Relaxed structures from a DFT study of B2H6 adsorbed on hydroxylated bixbyite Y2O3(111), with 3.1 bridging OH per nm²

They can include metastable forms and reference structures, such as a clean host or a free molecule. Learned potentials proposed many of the starting structures, and made any amorphous part.

A slab (B2H18O78Y48), relaxed in r2SCAN+rVV10 with the first 49 atoms held:
146
Lattice="14.9658 0 0 -7.4829 12.9608 0 0 0 32" pbc="T T F"
H -1.825 3.313 5.002
H 5.525 9.718 5.001
H -3.696 12.884 5
H 0.259 6.599 5.153
H -1.896 9.438 5.152
H 1.629 9.884 5.155
O -1.912 3.443 5.949
O 5.454 9.578 5.948
O -3.539 12.895 5.947
O 0.044 6.606 6.089
O -1.782 9.615 6.089
O 1.737 9.692 6.09
O 3.625 6.319 6.573
O -3.821 6.657 6.573
O 0.195 12.936 6.573
O 10.947 0.073 6.771
O 9.253 3.142 6.771
O 2.075 3.438 6.77
O 5.58 3.372 6.772
O 7.615 6.438 6.772
O 9.425 9.44 6.77
Y -1.958 5.545 7.085
Y 3.656 8.487 7.086
Y -1.699 11.879 7.085
Y 3.739 2.058 7.239
Y 7.326 2.067 7.162
Y 11.31 2.204 7.24
Y 9.509 5.306 7.162
Y 5.612 5.577 7.162
Y 7.397 8.688 7.24
Y 1.765 5.472 7.426
Y -0.001 8.637 7.362
Y -3.624 8.691 7.426
Y 1.857 11.748 7.427
Y 0.221 2.395 7.503
Y -5.519 11.567 7.505
Y 5.295 11.95 7.504
O 1.839 0.818 7.775
O 13.335 1.179 7.775
O 7.274 10.954 7.776
O 5.481 0.798 8.087
O 11.531 4.343 8.086
O -0.264 4.528 8.118
O 5.435 7.81 8.087
O 3.69 10.464 8.118
O -3.429 10.92 8.118
O -1.657 7.545 8.301
O 1.773 7.75 8.301
O -0.12 10.617 8.302
O 7.572 2.313 9.309
O 5.702 5.242 9.309
O 9.174 5.396 9.309
O 11.025 1.925 9.477
O 3.641 2.445 9.477
O 7.78 8.581 9.478
O 2.046 5.158 9.642
O -4.037 8.605 9.644
O 1.99 12.148 9.646
O 0.23 2.147 9.731
O -5.736 11.684 9.734
O 5.505 12.08 9.732
Y 2.102 0.945 10.111
Y 13.094 1.34 10.103
Y 7.253 10.663 10.112
Y 5.617 1.342 10.189
Y 10.989 4.19 10.19
Y 5.837 7.422 10.189
Y 0.01 4.322 10.317
Y -3.741 10.79 10.324
Y 3.734 10.801 10.324
Y 7.483 4.317 10.362
Y 9.129 1.215 10.492
Y 3.973 4.442 10.488
Y 1.875 7.294 10.537
Y 9.346 7.295 10.49
Y -2.104 7.681 10.539
Y 0.222 10.934 10.539
O -0.223 6.484 10.912
O 1.974 9.52 10.913
O -1.754 9.903 10.916
O 4.026 0.023 11.008
O 12.935 3.47 10.992
O 5.49 9.46 11.01
O 7.187 0.059 11.192
O 11.318 6.189 11.192
O 3.942 6.704 11.19
O 5.783 3.231 11.393
O 9.271 3.387 11.393
O 7.387 6.334 11.39
O 13.182 0.865 12.346
O 1.64 1.107 12.349
O 7.621 10.981 12.349
O 0.273 4.119 12.524
O -4.052 10.662 12.528
O 3.773 11.138 12.532
O 9.536 0.833 12.594
O 3.431 4.287 12.587
O 9.481 7.843 12.588
O 1.635 7.463 12.856
O -1.835 7.794 12.861
O 0.194 10.643 12.859
Y 2.177 9.66 13.15
Y -1.742 3.142 13.181
Y -0.205 6.235 13.152
Y 5.626 9.855 13.217
Y -1.982 10.01 13.156
Y -3.867 12.903 13.215
Y 7.484 12.956 13.287
Y 3.65 6.431 13.425
Y -3.744 6.584 13.434
Y 0.081 12.903 13.427
Y 5.447 3.33 13.544
Y 7.638 6.574 13.54
Y 11.317 0.145 13.576
Y 1.951 3.081 13.574
Y 9.345 3.051 13.551
Y 9.178 9.729 13.574
O 7.34 2.189 13.919
O -2.076 5.17 13.879
O 9.383 5.263 13.891
O 5.705 5.499 13.923
O 4.011 8.571 13.872
O -1.951 12.145 13.874
O 3.808 1.968 14.095
O 11.367 2.331 14.098
O 7.283 8.675 14.095
O -0.05 2.03 14.557
O 5.744 11.902 14.562
O -5.699 11.986 14.561
O 1.865 5.215 14.694
O -3.888 8.75 14.684
O 2.026 11.982 14.701
H -0.297 2.054 15.486
H 5.85 11.701 15.496
H -5.572 12.18 15.494
H 1.772 5.34 15.642
H -3.736 8.716 15.632
H 11.646 4.136 15.668
H 1.962 11.851 15.651
H 11.18 6.074 16.15
H 9.794 3.485 16.289
B 11.758 5.104 16.546
B 10.938 3.572 16.623
H -2.094 5.181 16.956
H 11.513 2.643 17.094
H 11.001 4.576 17.489

A slab (B2H18O78Y48), relaxed in r2SCAN+rVV10 with the first 49 atoms held:
146
Lattice="14.9658 0 0 -7.4829 12.9608 0 0 0 32" pbc="T T F"
H -1.825 3.313 5.002
H 5.525 9.718 5.001
H -3.696 12.884 5
H 0.259 6.599 5.153
H -1.896 9.438 5.152
H 1.629 9.884 5.155
O -1.912 3.443 5.949
O 5.454 9.578 5.948
O -3.539 12.895 5.947
O 0.044 6.606 6.089
O -1.782 9.615 6.089
O 1.737 9.692 6.09
O 3.625 6.319 6.573
O -3.821 6.657 6.573
O 0.195 12.936 6.573
O 10.947 0.073 6.771
O 9.253 3.142 6.771
O 2.075 3.438 6.77
O 5.58 3.372 6.772
O 7.615 6.438 6.772
O 9.425 9.44 6.77
Y -1.958 5.545 7.085
Y 3.656 8.487 7.086
Y -1.699 11.879 7.085
Y 3.739 2.058 7.239
Y 7.326 2.067 7.162
Y 11.31 2.204 7.24
Y 9.509 5.306 7.162
Y 5.612 5.577 7.162
Y 7.397 8.688 7.24
Y 1.765 5.472 7.426
Y -0.001 8.637 7.362
Y -3.624 8.691 7.426
Y 1.857 11.748 7.427
Y 0.221 2.395 7.503
Y -5.519 11.567 7.505
Y 5.295 11.95 7.504
O 1.839 0.818 7.775
O 13.335 1.179 7.775
O 7.274 10.954 7.776
O 5.481 0.798 8.087
O 11.531 4.343 8.086
O -0.264 4.528 8.118
O 5.435 7.81 8.087
O 3.69 10.464 8.118
O -3.429 10.92 8.118
O -1.657 7.545 8.301
O 1.773 7.75 8.301
O -0.12 10.617 8.302
O 7.571 2.312 9.307
O 5.702 5.241 9.306
O 9.171 5.391 9.305
O 11.028 1.927 9.477
O 3.64 2.44 9.477
O 7.778 8.582 9.476
O 2.041 5.156 9.644
O -4.039 8.608 9.643
O 1.995 12.149 9.642
O 0.229 2.151 9.735
O -5.735 11.682 9.736
O 5.506 12.082 9.735
Y 2.1 0.944 10.113
Y 13.095 1.344 10.114
Y 7.252 10.663 10.112
Y 5.616 1.338 10.189
Y 10.992 4.187 10.187
Y 5.834 7.42 10.189
Y 0.003 4.324 10.328
Y -3.741 10.789 10.328
Y 3.737 10.8 10.324
Y 7.48 4.315 10.358
Y 9.131 1.216 10.484
Y 3.971 4.44 10.482
Y 1.876 7.291 10.537
Y 9.34 7.293 10.476
Y -2.11 7.688 10.537
Y 0.232 10.937 10.531
O -0.233 6.493 10.911
O 1.979 9.517 10.91
O -1.744 9.91 10.905
O 4.024 0.017 11.01
O 12.93 3.473 11.016
O 5.491 9.459 11.009
O 7.191 0.062 11.185
O 11.313 6.186 11.183
O 3.942 6.7 11.185
O 5.786 3.226 11.39
O 9.273 3.39 11.39
O 7.385 6.329 11.387
O 1.641 1.102 12.349
O 7.619 10.98 12.349
O 13.185 0.87 12.353
O 0.268 4.134 12.541
O -4.035 10.643 12.547
O 3.773 11.132 12.533
O 9.539 0.831 12.582
O 3.437 4.278 12.575
O 9.468 7.837 12.569
O 0.209 10.654 12.846
O 1.64 7.457 12.854
O -1.867 7.815 12.866
Y -0.218 6.255 13.149
Y 2.182 9.652 13.148
Y -1.942 10.031 13.143
Y -1.76 3.164 13.224
Y 5.624 9.854 13.216
Y -3.869 12.899 13.217
Y 7.483 12.958 13.289
Y 3.655 6.421 13.427
Y -3.765 6.566 13.415
Y 0.092 12.913 13.421
Y 9.354 3.048 13.541
Y 5.448 3.324 13.541
Y 7.635 6.57 13.538
Y 11.321 0.147 13.573
Y 1.956 3.084 13.574
Y 9.171 9.716 13.566
O 7.349 2.192 13.923
O -2.07 5.209 13.898
O 9.38 5.259 13.918
O 5.709 5.492 13.92
O 4.013 8.566 13.876
O -1.94 12.161 13.861
O 3.811 1.962 14.093
O 11.354 2.316 14.098
O 7.277 8.668 14.094
O -0.048 2.033 14.563
O 5.744 11.899 14.564
O -5.7 11.975 14.563
O 1.966 5.177 14.715
O 2.024 11.99 14.704
O -4.007 8.625 14.767
H -0.275 2.045 15.497
H 0.193 7.254 15.471
H 5.851 11.693 15.496
H -5.573 12.168 15.495
H 1.813 5.338 15.649
H -1.135 9.774 15.629
H -1.773 7.809 15.682
H -4.016 8.636 15.727
H 1.956 11.859 15.654
B -0.688 7.361 16.273
B -1.492 8.901 16.364
H -0.967 6.471 17.005
H -0.424 8.432 16.984
H -2.33 9.101 17.181

A slab (B2H18O78Y48), relaxed in r2SCAN+rVV10 with the first 49 atoms held:
146
Lattice="14.9658 0 0 -7.4829 12.9608 0 0 0 32" pbc="T T F"
H -1.825 3.313 5.002
H 5.525 9.718 5.001
H -3.696 12.884 5
H 0.259 6.599 5.153
H -1.896 9.438 5.152
H 1.629 9.884 5.155
O -1.912 3.443 5.949
O 5.454 9.578 5.948
O -3.539 12.895 5.947
O 0.044 6.606 6.089
O -1.782 9.615 6.089
O 1.737 9.692 6.09
O 3.625 6.319 6.573
O -3.821 6.657 6.573
O 0.195 12.936 6.573
O 10.947 0.073 6.771
O 9.253 3.142 6.771
O 2.075 3.438 6.77
O 5.58 3.372 6.772
O 7.615 6.438 6.772
O 9.425 9.44 6.77
Y -1.958 5.545 7.085
Y 3.656 8.487 7.086
Y -1.699 11.879 7.085
Y 3.739 2.058 7.239
Y 7.326 2.067 7.162
Y 11.31 2.204 7.24
Y 9.509 5.306 7.162
Y 5.612 5.577 7.162
Y 7.397 8.688 7.24
Y 1.765 5.472 7.426
Y -0.001 8.637 7.362
Y -3.624 8.691 7.426
Y 1.857 11.748 7.427
Y 0.221 2.395 7.503
Y -5.519 11.567 7.505
Y 5.295 11.95 7.504
O 1.839 0.818 7.775
O 13.335 1.179 7.775
O 7.274 10.954 7.776
O 5.481 0.798 8.087
O 11.531 4.343 8.086
O -0.264 4.528 8.118
O 5.435 7.81 8.087
O 3.69 10.464 8.118
O -3.429 10.92 8.118
O -1.657 7.545 8.301
O 1.773 7.75 8.301
O -0.12 10.617 8.302
O 7.57 2.313 9.307
O 5.701 5.24 9.306
O 9.172 5.392 9.306
O 11.027 1.928 9.477
O 3.639 2.441 9.479
O 7.78 8.582 9.476
O 2.043 5.155 9.643
O -4.035 8.606 9.644
O 1.993 12.152 9.642
O 0.228 2.149 9.735
O -5.734 11.682 9.736
O 5.506 12.083 9.735
Y 2.1 0.944 10.113
Y 13.094 1.344 10.114
Y 7.252 10.664 10.113
Y 5.615 1.34 10.189
Y 10.991 4.188 10.187
Y 5.838 7.42 10.188
Y 0.002 4.323 10.325
Y -3.741 10.787 10.33
Y 3.735 10.801 10.324
Y 7.48 4.316 10.359
Y 9.13 1.217 10.485
Y 3.971 4.44 10.487
Y 1.879 7.292 10.532
Y 9.343 7.294 10.476
Y -2.102 7.684 10.541
Y 0.23 10.939 10.531
O -0.227 6.488 10.916
O 1.976 9.52 10.906
O -1.745 9.904 10.911
O 4.024 0.018 11.013
O 12.928 3.474 11.015
O 5.489 9.459 11.009
O 7.188 0.064 11.185
O 11.318 6.189 11.185
O 3.949 6.698 11.184
O 5.783 3.228 11.393
O 9.272 3.391 11.39
O 7.386 6.328 11.388
O 13.183 0.87 12.354
O 1.641 1.106 12.352
O 7.617 10.982 12.35
O 0.268 4.121 12.532
O -4.035 10.647 12.548
O 3.769 11.132 12.533
O 9.536 0.832 12.583
O 3.432 4.283 12.586
O 9.468 7.837 12.568
O 1.656 7.456 12.825
O 0.207 10.661 12.84
O -1.84 7.809 12.886
Y 2.176 9.652 13.146
Y -1.943 10.028 13.148
Y -1.764 3.165 13.223
Y -0.186 6.24 13.157
Y 5.622 9.855 13.215
Y -3.868 12.898 13.221
Y 7.481 12.958 13.289
Y 3.654 6.431 13.418
Y -3.766 6.568 13.418
Y 0.09 12.912 13.423
Y 9.352 3.048 13.541
Y 5.447 3.326 13.544
Y 7.635 6.57 13.539
Y 11.318 0.147 13.573
Y 1.949 3.08 13.572
Y 9.173 9.713 13.575
O 7.346 2.193 13.924
O -2.064 5.21 13.903
O 9.383 5.258 13.914
O 5.706 5.494 13.922
O 4.008 8.57 13.877
O -1.942 12.154 13.876
O 3.807 1.966 14.099
O 11.352 2.317 14.098
O 7.273 8.668 14.088
O -0.051 2.035 14.565
O 5.742 11.901 14.564
O -5.7 11.978 14.563
O 1.863 5.228 14.683
O -4.024 8.617 14.743
O 2.021 11.993 14.704
H 0.339 8.127 15.128
H -1.532 7.309 15.412
H -0.282 2.047 15.497
H 5.847 11.693 15.496
H -5.577 12.171 15.497
H 1.751 5.37 15.627
B -0.695 8.268 15.714
H -3.848 8.653 15.687
H -1.279 9.309 15.681
H 1.952 11.854 15.652
H -0.592 5.939 16.65
B -1.269 6.914 16.65
H -0.511 7.959 16.973
H -2.283 6.984 17.265

A slab (B2H18O78Y48), relaxed in r2SCAN+rVV10 with the first 49 atoms held:
146
Lattice="14.9658 0 0 -7.4829 12.9608 0 0 0 32" pbc="T T F"
H -1.825 3.313 5.002
H 5.525 9.718 5.001
H -3.696 12.884 5
H 0.259 6.599 5.153
H -1.896 9.438 5.152
H 1.629 9.884 5.155
O -1.912 3.443 5.949
O 5.454 9.578 5.948
O -3.539 12.895 5.947
O 0.044 6.606 6.089
O -1.782 9.615 6.089
O 1.737 9.692 6.09
O 3.625 6.319 6.573
O -3.821 6.657 6.573
O 0.195 12.936 6.573
O 10.947 0.073 6.771
O 9.253 3.142 6.771
O 2.075 3.438 6.77
O 5.58 3.372 6.772
O 7.615 6.438 6.772
O 9.425 9.44 6.77
Y -1.958 5.545 7.085
Y 3.656 8.487 7.086
Y -1.699 11.879 7.085
Y 3.739 2.058 7.239
Y 7.326 2.067 7.162
Y 11.31 2.204 7.24
Y 9.509 5.306 7.162
Y 5.612 5.577 7.162
Y 7.397 8.688 7.24
Y 1.765 5.472 7.426
Y -0.001 8.637 7.362
Y -3.624 8.691 7.426
Y 1.857 11.748 7.427
Y 0.221 2.395 7.503
Y -5.519 11.567 7.505
Y 5.295 11.95 7.504
O 1.839 0.818 7.775
O 13.335 1.179 7.775
O 7.274 10.954 7.776
O 5.481 0.798 8.087
O 11.531 4.343 8.086
O -0.264 4.528 8.118
O 5.435 7.81 8.087
O 3.69 10.464 8.118
O -3.429 10.92 8.118
O -1.657 7.545 8.301
O 1.773 7.75 8.301
O -0.12 10.617 8.302
O 7.583 2.3 9.326
O 5.707 5.231 9.312
O 9.168 5.38 9.313
O 11.014 1.921 9.492
O 3.646 2.446 9.479
O 7.784 8.577 9.473
O 2.045 5.157 9.639
O -4.04 8.605 9.639
O 0.228 2.15 9.729
O -5.738 11.687 9.73
O 5.508 12.079 9.727
O 1.986 12.157 9.653
Y 2.099 0.948 10.107
Y 13.091 1.339 10.109
Y 7.253 10.662 10.106
Y 5.623 1.334 10.2
Y 10.984 4.179 10.191
Y 5.841 7.417 10.189
Y 0.001 4.325 10.315
Y -3.746 10.791 10.318
Y 3.735 10.795 10.313
Y 7.486 4.309 10.381
Y 9.122 1.208 10.544
Y 3.966 4.446 10.476
Y 1.87 7.307 10.534
Y 9.347 7.291 10.485
Y -2.103 7.683 10.529
Y 0.219 10.933 10.535
O -0.222 6.488 10.905
O 1.968 9.531 10.906
O -1.762 9.905 10.907
O 4.02 0.025 11.002
O 12.931 3.47 10.997
O 5.498 9.453 10.999
O 7.193 0.054 11.232
O 11.318 6.187 11.178
O 3.934 6.707 11.175
O 5.788 3.22 11.422
O 9.275 3.382 11.441
O 7.396 6.331 11.392
O 13.178 0.857 12.346
O 1.627 1.111 12.34
O 7.623 10.982 12.344
O 0.269 4.124 12.517
O -4.065 10.667 12.518
O 3.809 11.158 12.49
O 3.411 4.295 12.584
O 9.483 7.848 12.581
O 9.486 0.841 12.688
O -1.834 7.799 12.841
O 1.634 7.48 12.852
O 0.176 10.622 12.858
Y -0.202 6.244 13.146
Y -2.01 10 13.149
Y -1.745 3.158 13.198
Y 2.206 9.679 13.167
Y 5.64 9.862 13.202
Y -3.874 12.908 13.207
Y 7.478 12.956 13.284
Y 3.628 6.468 13.412
Y -3.727 6.586 13.411
Y 5.311 3.418 13.541
Y 7.648 6.582 13.541
Y 0.123 12.756 13.493
Y 11.325 0.118 13.589
Y 1.911 3.078 13.573
Y 9.437 3.078 13.614
Y 9.178 9.733 13.571
O -1.96 12.139 13.838
O -2.064 5.193 13.859
O 9.42 5.283 13.895
O 5.677 5.558 13.878
O 4.026 8.582 13.851
O 7.282 2.255 14.013
O 3.765 1.976 14.093
O 11.392 2.313 14.085
O 7.29 8.677 14.089
O -0.053 2.032 14.558
O 2.177 11.642 14.605
O 5.753 11.9 14.561
O -5.698 11.988 14.556
O 1.838 5.227 14.679
O -3.868 8.757 14.672
B 7.299 2.663 15.382
H -0.297 2.042 15.487
H 1.974 11.688 15.544
H 5.832 11.681 15.494
H -5.574 12.187 15.488
H 8.98 0.994 15.575
H 1.754 5.352 15.628
H -3.716 8.767 15.621
H 8.264 3.344 15.724
H 6.266 3.222 15.767
H -0.146 12.806 15.908
B 8.033 0.768 16.294
H 7.162 1.711 16.334
H 8.346 0.666 17.449

A slab (B2H18O78Y48), relaxed in r2SCAN+rVV10 with the first 49 atoms held:
146
Lattice="14.9658 0 0 -7.4829 12.9608 0 0 0 32" pbc="T T F"
H -1.825 3.313 5.002
H 5.525 9.718 5.001
H -3.696 12.884 5
H 0.259 6.599 5.153
H -1.896 9.438 5.152
H 1.629 9.884 5.155
O -1.912 3.443 5.949
O 5.454 9.578 5.948
O -3.539 12.895 5.947
O 0.044 6.606 6.089
O -1.782 9.615 6.089
O 1.737 9.692 6.09
O 3.625 6.319 6.573
O -3.821 6.657 6.573
O 0.195 12.936 6.573
O 10.947 0.073 6.771
O 9.253 3.142 6.771
O 2.075 3.438 6.77
O 5.58 3.372 6.772
O 7.615 6.438 6.772
O 9.425 9.44 6.77
Y -1.958 5.545 7.085
Y 3.656 8.487 7.086
Y -1.699 11.879 7.085
Y 3.739 2.058 7.239
Y 7.326 2.067 7.162
Y 11.31 2.204 7.24
Y 9.509 5.306 7.162
Y 5.612 5.577 7.162
Y 7.397 8.688 7.24
Y 1.765 5.472 7.426
Y -0.001 8.637 7.362
Y -3.624 8.691 7.426
Y 1.857 11.748 7.427
Y 0.221 2.395 7.503
Y -5.519 11.567 7.505
Y 5.295 11.95 7.504
O 1.839 0.818 7.775
O 13.335 1.179 7.775
O 7.274 10.954 7.776
O 5.481 0.798 8.087
O 11.531 4.343 8.086
O -0.264 4.528 8.118
O 5.435 7.81 8.087
O 3.69 10.464 8.118
O -3.429 10.92 8.118
O -1.657 7.545 8.301
O 1.773 7.75 8.301
O -0.12 10.617 8.302
O 7.57 2.32 9.3
O 5.706 5.239 9.303
O 9.166 5.39 9.302
O 11.034 1.926 9.474
O 3.637 2.441 9.473
O 7.775 8.585 9.475
O 2.051 5.162 9.648
O -4.046 8.611 9.642
O 2 12.151 9.641
O 0.232 2.16 9.741
O -5.739 11.679 9.741
O 5.493 12.072 9.742
Y 2.099 0.945 10.111
Y 13.098 1.345 10.115
Y 7.257 10.668 10.088
Y 5.613 1.341 10.185
Y 10.994 4.189 10.185
Y 5.845 7.41 10.185
Y -3.731 10.778 10.345
Y 3.706 10.792 10.338
Y 0.007 4.348 10.351
Y 7.487 4.31 10.358
Y 9.132 1.222 10.475
Y 3.98 4.432 10.465
Y 1.894 7.296 10.547
Y 9.346 7.289 10.479
Y -2.113 7.682 10.539
Y 0.205 10.961 10.511
O -0.203 6.523 10.947
O 1.939 9.524 10.927
O -1.746 9.906 10.924
O 4.02 0.014 11.01
O 12.936 3.472 11.015
O 5.489 9.456 11.017
O 7.189 0.097 11.165
O 11.289 6.18 11.169
O 3.98 6.684 11.209
O 5.783 3.226 11.389
O 9.276 3.386 11.387
O 7.388 6.323 11.383
O 13.179 0.84 12.349
O 1.635 1.104 12.348
O 7.591 10.984 12.36
O 9.552 0.821 12.567
O 0.277 4.16 12.563
O 3.428 4.252 12.565
O 9.444 7.833 12.58
O -4.035 10.629 12.566
O 3.752 11.037 12.592
O 1.771 7.436 12.833
O -1.939 7.789 12.79
O 0.21 10.745 12.76
Y 5.716 9.955 13.147
Y -1.752 3.183 13.22
Y -0.225 6.338 13.225
Y 2.015 9.679 13.194
Y -1.905 9.99 13.206
Y -3.859 12.878 13.217
Y 0.006 0.021 13.302
Y 3.619 6.265 13.418
Y -3.757 6.574 13.421
Y 0.084 12.932 13.409
Y 9.37 3.05 13.539
Y 5.463 3.296 13.542
Y 7.64 6.557 13.527
Y 11.308 0.136 13.58
Y 1.937 3.062 13.584
Y 9.202 9.698 13.601
O 7.361 2.203 13.915
O -2.068 5.211 13.861
O 9.37 5.247 13.907
O 5.702 5.479 13.905
O -1.936 12.152 13.851
H -0.015 8.66 14.023
O 3.815 1.952 14.079
O 11.364 2.299 14.093
O 7.22 8.666 14.071
O 4.077 8.57 14.176
O -0.05 2.03 14.568
O 5.756 11.907 14.56
O -5.705 11.973 14.564
O 1.968 5.135 14.715
O -4.027 8.618 14.743
O 1.991 11.994 14.672
B 0.05 8.649 15.236
H -0.28 2.055 15.501
B 4.209 8.266 15.47
H 5.844 11.668 15.488
H -5.575 12.158 15.498
H 1.836 5.4 15.628
H -0.054 7.485 15.605
H 1.149 9.104 15.557
H 1.856 11.757 15.594
H -3.726 8.656 15.654
H -0.858 9.345 15.673
H 3.946 7.131 15.843
H 4.558 9.072 16.297
